Relaxed structures from a DFT study of these cases:
- a regular Si-Si bond with added F near the interface of SiO2 on Si(001)
- a regular Si-Si bond near the interface of SiO2 on Si(001)

They can include metastable forms and reference structures, such as a clean host or a free molecule. Learned potentials proposed many of the starting structures, and made any amorphous part.

A periodic cell (FH6O86Si166, charge +1), relaxed in r2SCAN:
259
Lattice="12.1738 0 0 0 12.1738 0 -0.3008 0.1299 29.8115" pbc="T T T"
Si 9.395 11.308 0.121
O 3.816 1.425 0.198
Si 7.55 6.168 0.369
Si 2.467 8.972 0.37
O 10.333 10.034 0.437
Si 2.269 0.943 0.524
Si 4.462 5.51 0.616
Si 11.742 7.653 0.591
Si 5.275 1.998 0.687
Si 11.926 3.912 0.717
Si 7.117 10.785 0.676
Si 9.591 3.24 0.891
F 7.448 7.823 0.883
O 10.01 0.256 1.097
Si 2.333 11.001 1.662
Si 3.555 7.364 1.769
Si 1.124 2.443 1.947
Si 10.908 9.426 1.873
Si 6.089 0.223 1.979
Si 12.133 5.873 1.967
Si 4.799 3.764 2.099
Si 8.424 4.889 2.084
Si 7.157 9.006 2.198
Si 9.714 1.39 2.251
Si 0.513 10.435 3.131
Si 1.802 6.659 3.24
Si 4.163 11.596 3.155
Si 2.907 3.153 3.333
Si 5.304 8.034 3.267
Si 6.623 4.294 3.441
Si 10.275 5.591 3.374
Si 9.123 9.168 3.412
Si 7.83 0.743 3.458
Si 11.61 1.822 3.481
Si 1.137 8.571 4.52
Si 3.543 1.242 4.584
Si 10.887 3.718 4.708
Si 2.375 4.945 4.726
Si 6.013 6.207 4.661
Si 4.748 9.849 4.651
Si 8.458 11.031 4.723
Si -0.036 12.122 4.72
Si 7.216 2.512 4.828
Si 9.667 7.356 4.782
Si 1.781 0.625 6.033
Si 5.335 1.852 6.039
Si 4.209 5.554 6.047
Si 11.548 7.99 6.023
Si 2.924 9.181 5.981
Si 6.602 10.395 6.032
Si 9.081 3.111 6.101
Si 0.533 4.343 6.06
Si 7.815 6.761 6.081
Si 10.29 11.601 6.08
Si 5.991 0.044 7.4
Si 9.685 1.267 7.423
Si 1.146 2.48 7.375
Si 4.786 3.701 7.392
Si 8.44 4.931 7.438
Si -0.059 6.163 7.41
Si 3.573 7.379 7.385
Si 7.215 8.585 7.426
Si 10.893 9.775 7.425
Si 2.363 10.987 7.396
Si 7.834 0.66 8.747
Si 2.963 3.099 8.746
Si 11.508 1.887 8.765
Si 6.607 4.293 8.773
Si 10.283 5.549 8.766
Si 1.766 6.749 8.763
Si 5.395 7.959 8.777
Si 9.056 9.166 8.783
Si 0.539 10.412 8.772
Si 4.178 11.589 8.764
Si -0.066 0.072 10.129
Si 3.568 1.266 10.1
Si 7.24 2.478 10.126
Si 10.907 3.719 10.124
Si 2.381 4.917 10.123
Si 5.992 6.114 10.144
Si 1.134 8.569 10.108
Si 4.792 9.782 10.131
Si 8.445 11.017 10.111
Si 9.645 7.327 10.151
Si 1.757 0.675 11.492
Si 5.399 1.86 11.456
Si 9.07 3.121 11.478
Si 0.578 4.296 11.487
Si 4.177 5.511 11.532
Si 7.822 6.696 11.52
Si 11.489 7.944 11.47
Si 2.958 9.152 11.459
Si 6.62 10.409 11.472
Si 10.268 11.642 11.467
Si 6.003 0.061 12.836
Si 9.687 1.312 12.83
Si -0.024 6.121 12.822
Si 7.195 8.563 12.803
Si 10.838 9.781 12.78
Si 2.341 10.975 12.782
Si 1.197 2.497 12.899
Si 4.816 3.652 12.858
Si 8.451 4.881 12.929
Si 3.54 7.36 12.87
Si 8.998 9.208 14.135
Si 0.507 10.334 14.101
Si 4.151 11.56 14.144
Si 7.837 0.755 14.168
Si 11.507 1.912 14.215
Si 10.365 5.528 14.193
Si 5.383 7.987 14.183
Si 3.061 3.021 14.295
Si 6.586 4.235 14.29
Si 1.745 6.708 14.267
Si -0.095 12.163 15.425
Si 5.984 6.168 15.508
Si 9.724 7.41 15.452
Si 8.378 11.076 15.45
Si 3.602 1.111 15.636
Si 10.941 3.725 15.631
Si 2.515 4.898 15.611
Si 1.054 8.556 15.574
Si 4.782 9.79 15.566
Si 7.159 2.398 15.753
Si 7.953 6.585 16.671
Si 10.289 11.449 16.738
Si 1.782 0.114 16.809
Si 2.835 9.363 16.833
Si 6.452 10.93 16.795
Si 8.913 3.551 16.875
Si 0.694 4.333 16.936
Si 11.254 8.47 16.905
Si 5.55 1.053 17.007
Si 4.309 5.578 17.033
O 8.313 5.058 17.143
O 10.741 9.968 17.272
O 2.331 10.835 17.332
O 0.418 5.798 17.595
H 4.799 4.351 17.733
H 10.046 0.164 17.904
O 7.848 7.612 17.934
O 1.257 0.779 18.198
O 1.044 3.367 18.208
O 3.062 8.432 18.177
O 6.902 10.154 18.186
O 9.293 3.075 18.397
O 11.343 7.844 18.412
Si 4.135 7.306 18.669
Si 11.73 6.346 18.847
Si 7.028 8.67 18.831
O 10.407 5.447 18.997
O 5.53 8.082 18.974
Si 1.586 2.1 19.05
Si 4.612 1.349 19.203
O 3.199 2.188 19.239
Si 9.691 4.123 19.577
O 4.344 12.018 19.795
O 3.7 6.725 20.146
O 5.622 2.144 20.192
O 0.451 6.336 20.173
O 7.823 8.798 20.227
O 8.372 4.602 20.348
O 0.79 1.972 20.454
O 10.748 3.394 20.522
H 2.15 10.992 20.57
O 6.043 5.7 20.759
Si 3.476 11.384 21.038
O 10.594 0.845 21.137
O 8.003 1.453 21.054
H 2.4 7.995 21.132
O 8.725 11.123 21.134
Si 11.539 2.171 21.188
Si 4.7 6.351 21.389
Si 6.563 2.029 21.502
Si 7.268 4.914 21.457
Si 8.127 9.68 21.548
Si 9.108 0.426 21.64
Si 0.556 6.912 21.674
O 4.223 10.095 21.675
O 1.723 8.018 21.816
O 6.752 3.52 22.107
O 11.324 7.592 22.077
O 3.355 0.353 22.184
O 5.085 7.69 22.198
O 4.01 5.247 22.343
O 6.735 9.816 22.349
O 9.204 9.003 22.526
O 5.871 1.081 22.63
O 0.807 5.625 22.626
O 7.829 5.859 22.648
Si 5.244 9.251 22.588
O 11.791 2.598 22.73
O 10.011 4.546 23.138
Si 4.341 1.137 23.188
O 3.896 2.685 23.165
Si 10.391 8.194 23.233
O 9.004 0.533 23.257
Si 3.885 4.228 23.593
Si 11.009 3.481 23.836
Si 8.968 5.61 23.765
O 9.727 6.992 24.114
Si 1.081 5.278 24.17
O 11.281 9.111 24.238
O 4.97 9.408 24.189
O 2.475 4.501 24.328
O 11.253 0.205 24.479
Si 9.813 0.926 24.587
O 4.243 0.447 24.659
O 10.085 2.512 24.745
O -0.087 4.293 24.729
O 5.059 4.488 24.69
O 1.68 12.001 24.931
O 1.117 6.653 25.006
O 8.318 4.974 25.095
O 4.84 7.029 25.159
Si 5.443 8.5 25.446
O 7.071 8.51 25.593
Si 0.209 12.144 25.593
Si 3.076 12.272 25.722
Si 11.193 9.36 25.841
O 8.998 0.437 25.881
Si 4.989 5.592 25.871
O 9.604 9.418 26.135
O -0.224 10.731 26.299
Si 1.127 7.36 26.452
O 2.274 8.503 26.468
O 0.302 1.303 26.556
Si 7.803 4.978 26.607
Si 8.089 9.223 26.636
O 2.903 1.379 26.711
O 6.357 5.694 26.732
O 11.877 8.12 26.651
O 3.301 10.995 26.683
O 3.744 5.232 26.823
O 4.827 8.974 26.875
O 7.487 10.699 26.936
O 7.511 3.489 27.15
Si 3.323 9.476 27.217
Si 8.273 12.088 27.202
Si 1.552 1.917 27.429
O 8.921 5.779 27.492
O 1.748 3.538 27.577
O 1.41 6.194 27.563
O 7.228 0.996 27.788
Si 2.484 4.983 27.793
O 8.187 8.326 27.988
Si 7.28 2.492 28.392
O 9.356 11.825 28.382
Si 8.854 6.975 28.593
O 3.011 9.399 28.809
O 1.27 1.223 28.873
H -0.157 4.278 29.117
O 5.891 2.659 29.23
O 3.103 5.108 29.295
O 10.305 7.32 29.267
H 5.999 10.463 29.33
O 8.549 2.763 29.359
O 5.684 6.016 29.806
O 0.673 8.461 29.792

A periodic cell (FH6O86Si166, charge +1), relaxed in r2SCAN:
259
Lattice="12.1738 0 0 0 12.1738 0 -0.3008 0.1299 29.8115" pbc="T T T"
O 5.904 6.18 0.039
O 0.945 8.322 -0.003
Si 9.359 11.293 0.088
O 3.818 1.408 0.191
Si 7.25 7.045 0.375
Si 2.438 8.967 0.382
O 10.343 10.067 0.448
Si 2.268 0.94 0.517
Si 4.42 5.617 0.626
Si 11.705 7.681 0.634
Si 7.076 10.752 0.587
Si 5.278 1.982 0.679
Si 11.961 3.903 0.713
Si 9.647 3.226 0.84
O 9.95 0.295 1.022
F 8.056 6.091 1.586
Si 2.315 10.997 1.657
Si 3.477 7.377 1.832
Si 6.093 0.183 1.947
Si 7.088 8.806 1.893
Si 10.879 9.444 1.896
Si 1.144 2.431 1.957
Si 4.817 3.79 2.041
Si 12.094 5.857 1.979
Si 9.719 1.368 2.243
Si 8.576 4.583 2.342
Si 0.506 10.414 3.142
Si 4.165 11.572 3.141
Si 5.297 8.028 3.232
Si 2.938 3.154 3.318
Si 1.75 6.635 3.267
Si 9.01 9.077 3.286
Si 7.83 0.686 3.44
Si 11.631 1.767 3.476
Si 6.592 4.217 3.487
Si 10.364 5.46 3.519
Si 1.111 8.55 4.534
Si 3.55 1.222 4.568
Si 6.01 6.193 4.639
Si 4.741 9.815 4.636
Si 2.374 4.917 4.732
Si 9.633 7.325 4.742
Si 8.442 10.937 4.665
Si -0.032 12.082 4.734
Si 7.213 2.429 4.849
Si 10.956 3.603 4.803
Si 1.791 0.601 6.031
Si 4.214 5.532 6.038
Si 11.508 7.968 6.007
Si 2.919 9.153 5.973
Si 6.593 10.361 6.016
Si 10.263 11.541 6.047
Si 5.324 1.804 6.055
Si 9.077 3.055 6.121
Si 0.581 4.285 6.115
Si 7.806 6.728 6.072
Si 9.673 1.202 7.421
Si 1.173 2.428 7.413
Si 4.786 3.674 7.388
Si 8.435 4.897 7.432
Si -0.073 6.137 7.397
Si 3.57 7.354 7.38
Si 7.206 8.555 7.417
Si 10.877 9.745 7.424
Si 2.363 10.957 7.393
Si 5.986 12.171 7.406
Si 7.824 0.622 8.755
Si 11.501 1.843 8.761
Si 2.981 3.067 8.768
Si 6.604 4.265 8.771
Si 10.277 5.519 8.762
Si 1.756 6.726 8.753
Si 5.389 7.933 8.775
Si 9.043 9.137 8.782
Si 0.53 10.385 8.764
Si 4.173 11.555 8.77
Si 3.576 1.233 10.114
Si 7.237 2.45 10.126
Si 10.9 3.685 10.116
Si 2.374 4.896 10.12
Si 5.987 6.089 10.142
Si 9.638 7.3 10.148
Si 1.127 8.544 10.104
Si 4.787 9.752 10.136
Si 8.436 10.984 10.119
Si -0.072 12.214 10.132
Si 1.75 0.654 11.494
Si 5.401 1.836 11.465
Si 9.065 3.099 11.477
Si 0.569 4.273 11.482
Si 4.17 5.493 11.53
Si 7.814 6.675 11.519
Si 11.481 7.922 11.469
Si 2.948 9.13 11.459
Si 6.612 10.386 11.48
Si 10.26 11.617 11.47
Si 9.681 1.292 12.83
Si -0.034 6.097 12.821
Si 7.188 8.541 12.806
Si 10.832 9.76 12.783
Si 2.335 10.956 12.783
Si 6.002 12.215 12.845
Si 1.188 2.479 12.9
Si 4.809 3.634 12.858
Si 8.445 4.861 12.928
Si 3.532 7.342 12.87
Si 8.991 9.193 14.137
Si 0.5 10.322 14.103
Si 4.143 11.548 14.145
Si 7.834 0.744 14.173
Si 11.496 1.899 14.219
Si 10.354 5.51 14.197
Si 5.372 7.975 14.184
Si 3.052 3.008 14.294
Si 6.578 4.225 14.29
Si 1.736 6.692 14.264
Si -0.099 12.153 15.43
Si 5.975 6.161 15.507
Si 9.722 7.399 15.454
Si 8.371 11.064 15.452
Si 3.593 1.1 15.637
Si 10.921 3.708 15.642
Si 2.508 4.885 15.611
Si 1.05 8.544 15.571
Si 4.774 9.781 15.568
Si 7.152 2.391 15.756
Si 7.942 6.59 16.67
Si 10.281 11.442 16.737
Si 1.777 0.107 16.818
Si 2.827 9.355 16.834
Si 6.441 10.931 16.793
Si 8.89 3.551 16.898
Si 0.679 4.323 16.927
Si 11.253 8.466 16.904
Si 5.541 1.055 17.008
Si 4.303 5.569 17.032
O 8.29 5.061 17.144
O 10.735 9.961 17.271
O 2.32 10.825 17.337
O 0.393 5.792 17.574
H 4.794 4.346 17.736
H 10.036 0.158 17.903
O 7.844 7.624 17.928
O 1.268 0.779 18.21
O 1.028 3.367 18.205
O 3.057 8.423 18.177
O 6.886 10.163 18.187
O 9.237 3.1 18.435
O 11.356 7.85 18.413
Si 4.135 7.301 18.665
Si 11.72 6.342 18.834
Si 7.022 8.679 18.827
O 10.379 5.469 18.98
O 5.528 8.08 18.969
Si 1.585 2.11 19.053
Si 4.609 1.375 19.205
O 3.197 2.218 19.236
Si 9.675 4.155 19.597
O 4.329 12.049 19.8
O 3.706 6.72 20.144
O 5.619 2.166 20.198
O 0.449 6.304 20.154
O 7.819 8.822 20.222
O 8.403 4.653 20.432
O 0.795 1.988 20.461
O 10.767 3.429 20.503
H 2.134 11.032 20.586
O 6.065 5.734 20.789
Si 3.468 11.409 21.043
O 10.593 0.885 21.141
O 8.007 1.505 21.065
H 2.402 7.989 21.089
O 8.694 11.171 21.116
Si 11.542 2.208 21.187
Si 4.703 6.365 21.394
Si 6.558 2.057 21.51
Si 7.27 4.946 21.519
Si 8.121 9.718 21.534
Si 9.105 0.463 21.638
Si 0.55 6.925 21.638
O 4.224 10.108 21.642
O 1.709 8.04 21.756
O 11.311 7.608 22.014
O 6.733 3.543 22.13
O 3.365 0.354 22.213
O 5.065 7.712 22.201
O 4.013 5.253 22.338
O 6.733 9.826 22.348
O 9.226 9.066 22.496
O 5.878 1.095 22.635
O 0.803 5.663 22.622
Si 5.233 9.275 22.573
O 11.785 2.668 22.72
O 7.78 5.873 22.75
Si 4.353 1.146 23.209
O 3.902 2.693 23.181
O 9.983 4.612 23.179
Si 10.415 8.243 23.181
O 9.015 0.554 23.257
Si 3.881 4.239 23.591
Si 11.004 3.542 23.834
Si 8.964 5.685 23.834
O 9.742 7.073 24.095
Si 1.083 5.317 24.164
O 11.354 9.147 24.157
O 4.936 9.454 24.169
O 2.465 4.517 24.311
O 11.296 0.275 24.436
Si 9.846 0.974 24.566
O 4.27 0.467 24.688
O 10.085 2.562 24.728
O -0.09 4.346 24.732
O 5.044 4.516 24.697
O 1.711 12.038 24.935
O 1.134 6.69 25.001
O 4.805 7.067 25.119
O 8.392 5.137 25.241
Si 5.412 8.534 25.415
O 7.045 8.538 25.533
Si 0.23 12.193 25.569
Si 3.095 0.127 25.748
Si 11.2 9.414 25.754
O 9.073 0.507 25.886
Si 4.943 5.641 25.855
O 9.593 9.518 25.939
O -0.222 10.774 26.25
Si 1.094 7.403 26.444
O 0.316 1.343 26.544
O 2.24 8.547 26.479
Si 8.092 9.331 26.482
O 11.836 8.166 26.598
O 2.916 1.416 26.727
Si 7.75 5.084 26.708
O 6.286 5.764 26.746
O 7.458 10.796 26.749
O 3.295 11.027 26.725
O 3.683 5.299 26.789
O 4.808 8.99 26.858
Si 8.273 12.135 27.147
O 7.478 3.567 27.176
Si 3.308 9.495 27.231
Si 1.557 1.954 27.433
O 1.744 3.577 27.59
O 1.356 6.236 27.564
O 7.24 1.048 27.736
O 8.735 5.876 27.741
Si 2.452 5.04 27.79
O 8.26 8.532 27.879
O 9.311 11.771 28.339
Si 7.274 2.525 28.381
Si 8.749 7.213 28.669
O 3.006 9.374 28.826
O 1.263 1.251 28.87
H -0.124 4.272 29.115
O 5.888 2.654 29.225
H 5.996 10.629 29.156
O 8.552 2.758 29.348
O 3.102 5.186 29.278
O 10.226 7.412 29.333

A periodic cell (FH6O86Si166, net moment 1 μB), relaxed in r2SCAN:
259
Lattice="12.1738 0 0 0 12.1738 0 -0.3008 0.1299 29.8115" pbc="T T T"
O 5.841 6.036 0.121
Si 9.357 11.272 0.114
O 3.816 1.416 0.193
Si 2.534 8.982 0.429
O 10.358 10.039 0.419
Si 2.267 0.948 0.531
Si 11.829 7.689 0.594
Si 7.105 10.632 0.611
Si 5.288 1.955 0.698
Si 4.348 5.525 0.698
Si 11.902 3.907 0.75
Si 9.565 3.258 0.932
O 9.933 0.244 1.087
Si 7.004 6.503 1.216
Si 2.333 11.008 1.686
Si 6.101 0.114 1.933
Si 3.495 7.353 1.878
Si 7.158 8.685 1.948
Si 10.892 9.413 1.866
Si 1.106 2.428 1.966
Si 12.082 5.877 1.982
Si 4.788 3.726 2.113
Si 8.376 4.863 2.144
Si 9.67 1.372 2.255
Si 0.494 10.415 3.138
Si 4.171 11.567 3.164
Si 1.73 6.652 3.29
Si 5.328 7.986 3.266
Si 9.036 9.088 3.316
Si 2.896 3.12 3.353
Si 10.23 5.546 3.405
Si 7.798 0.676 3.455
Si 11.58 1.785 3.481
Si 6.597 4.23 3.495
Si 3.531 1.203 4.594
Si 1.093 8.561 4.555
Si 4.726 9.797 4.65
Si 10.872 3.681 4.719
Si 2.348 4.917 4.742
Si 5.981 6.167 4.675
Si 8.434 10.942 4.677
Si 12.111 12.093 4.729
Si 7.179 2.429 4.85
Si 9.627 7.341 4.768
Si 1.761 0.588 6.037
Si 11.496 7.973 6.031
Si 2.903 9.158 5.99
Si 6.578 10.355 6.022
Si 5.306 1.802 6.069
Si 9.054 3.063 6.099
Si 0.512 4.301 6.075
Si 4.185 5.523 6.066
Si 7.787 6.726 6.083
Si 10.246 11.549 6.059
Si 9.661 1.22 7.414
Si 1.131 2.441 7.385
Si 4.758 3.665 7.402
Si 8.419 4.894 7.431
Si 12.084 6.137 7.404
Si 3.543 7.352 7.392
Si 7.187 8.552 7.424
Si 10.858 9.752 7.436
Si 2.337 10.953 7.407
Si 5.97 12.166 7.409
Si 7.811 0.628 8.749
Si 11.483 1.847 8.762
Si 2.942 3.064 8.759
Si 6.586 4.264 8.771
Si 10.258 5.515 8.765
Si 1.734 6.723 8.764
Si 5.369 7.931 8.779
Si 9.023 9.138 8.787
Si 0.51 10.385 8.778
Si 4.155 11.552 8.773
Si -0.089 0.044 10.137
Si 3.551 1.232 10.109
Si 7.222 2.45 10.126
Si 10.886 3.686 10.121
Si 2.356 4.891 10.124
Si 5.971 6.086 10.143
Si 9.622 7.298 10.149
Si 1.107 8.541 10.112
Si 4.768 9.749 10.14
Si 8.421 10.988 10.118
Si 1.736 0.649 11.498
Si 5.383 1.834 11.459
Si 9.05 3.096 11.479
Si 0.555 4.269 11.488
Si 4.155 5.486 11.531
Si 7.799 6.672 11.52
Si 11.463 7.919 11.474
Si 2.933 9.125 11.464
Si 6.597 10.383 11.478
Si 10.244 11.615 11.473
Si 9.669 1.289 12.832
Si -0.045 6.096 12.824
Si 7.176 8.538 12.807
Si 10.819 9.757 12.788
Si 2.32 10.951 12.788
Si 5.985 12.212 12.841
Si 1.178 2.473 12.903
Si 4.799 3.629 12.857
Si 8.433 4.859 12.93
Si 3.52 7.336 12.872
Si 8.978 9.185 14.14
Si 0.488 10.316 14.109
Si 4.132 11.541 14.147
Si 7.82 0.736 14.169
Si 11.488 1.889 14.219
Si 10.344 5.508 14.196
Si 5.362 7.967 14.187
Si 3.046 3 14.295
Si 6.566 4.218 14.291
Si 1.726 6.688 14.267
Si -0.109 12.146 15.438
Si 5.968 6.153 15.514
Si 9.71 7.391 15.461
Si 8.362 11.059 15.451
Si 3.588 1.093 15.64
Si 10.921 3.704 15.632
Si 2.506 4.881 15.607
Si 1.041 8.537 15.577
Si 4.763 9.773 15.57
Si 7.144 2.383 15.751
Si 7.936 6.572 16.678
Si 10.27 11.431 16.742
Si 1.773 0.099 16.818
Si 2.818 9.347 16.84
Si 6.434 10.92 16.79
Si 8.893 3.536 16.878
Si 0.681 4.316 16.919
Si 11.243 8.457 16.908
Si 5.538 1.044 17.009
Si 4.295 5.565 17.041
O 8.29 5.043 17.153
O 10.719 9.949 17.282
O 2.314 10.817 17.345
O 0.403 5.786 17.57
H 4.784 4.342 17.748
H 10.023 0.143 17.912
O 7.831 7.598 17.945
O 1.274 0.773 18.214
O 1.039 3.363 18.201
O 3.049 8.418 18.188
O 6.885 10.149 18.184
O 9.269 3.066 18.406
O 11.35 7.836 18.418
Si 4.127 7.297 18.678
Si 11.726 6.329 18.829
Si 7.016 8.669 18.831
Si 1.597 2.107 19.048
O 10.393 5.443 18.972
O 5.519 8.08 18.987
Si 4.62 1.365 19.208
O 3.208 2.21 19.242
Si 9.682 4.125 19.569
O 4.339 12.043 19.817
O 5.636 2.154 20.201
O 0.454 6.286 20.152
O 3.698 6.723 20.165
O 7.821 8.824 20.221
O 8.379 4.618 20.357
O 0.805 1.988 20.455
O 10.754 3.406 20.506
H 2.143 11.049 20.627
O 6.055 5.729 20.761
O 8.028 1.498 21.073
H 2.395 8.016 21.081
O 8.72 11.164 21.135
Si 3.483 11.421 21.071
O 10.615 0.873 21.162
Si 11.557 2.203 21.188
Si 4.712 6.369 21.402
Si 6.579 2.057 21.511
Si 7.276 4.943 21.463
Si 8.133 9.711 21.536
Si 0.56 6.922 21.628
Si 9.124 0.458 21.656
O 1.675 8.085 21.717
O 4.231 10.119 21.679
O 11.305 7.558 22.021
O 6.752 3.551 22.114
O 3.392 0.382 22.228
O 5.088 7.716 22.201
O 4.05 5.263 22.374
O 6.748 9.833 22.351
O 9.232 9.037 22.491
O 5.905 1.106 22.647
O 0.879 5.678 22.614
Si 5.252 9.277 22.591
O 11.827 2.674 22.713
O 7.832 5.894 22.65
O 10.023 4.607 23.128
Si 4.385 1.161 23.231
O 3.943 2.71 23.221
Si 10.415 8.213 23.183
O 9.032 0.559 23.274
Si 3.92 4.257 23.636
Si 11.039 3.553 23.818
Si 8.974 5.658 23.77
O 9.736 7.045 24.1
O 11.365 9.126 24.137
Si 1.125 5.341 24.166
O 4.974 9.447 24.187
O 2.499 4.532 24.345
O 11.329 0.286 24.422
Si 9.879 0.982 24.575
O 4.307 0.466 24.701
O 10.123 2.574 24.717
O -0.068 4.38 24.711
O 5.078 4.534 24.743
O 1.749 12.047 24.923
O 1.182 6.723 24.988
O 8.325 5.029 25.102
O 4.835 7.077 25.166
Si 5.451 8.544 25.448
O 7.084 8.556 25.569
Si 0.266 12.199 25.553
Si 11.233 9.415 25.733
Si 3.124 0.13 25.757
O 9.124 0.508 25.902
Si 4.998 5.655 25.912
O 9.629 9.524 25.929
O -0.182 10.771 26.216
Si 1.138 7.412 26.447
O 0.342 1.339 26.535
O 2.281 8.554 26.525
Si 8.14 9.344 26.513
Si 7.827 5.088 26.627
O 11.871 8.17 26.575
O 2.938 1.42 26.728
O 6.381 5.801 26.741
O 3.313 11.033 26.732
O 7.513 10.806 26.795
O 3.755 5.298 26.866
O 4.851 9.022 26.876
O 7.546 3.623 27.222
Si 8.311 12.166 27.176
Si 3.353 9.511 27.269
Si 1.575 1.952 27.438
O 8.986 5.939 27.417
O 1.384 6.224 27.538
O 1.754 3.575 27.559
O 7.27 1.097 27.709
Si 2.47 5.026 27.809
O 8.373 8.511 27.891
Si 7.297 2.555 28.409
Si 9.11 7.193 28.418
O 9.334 11.816 28.377
O 1.275 1.25 28.87
O 3.09 9.409 28.864
H -0.174 4.257 29.147
O 10.52 7.423 29.127
O 5.897 2.648 29.238
H 6.025 10.519 29.179
O 3.031 5.139 29.324
O 8.566 2.769 29.379
F 8.072 6.711 29.568
O 0.758 8.475 29.801
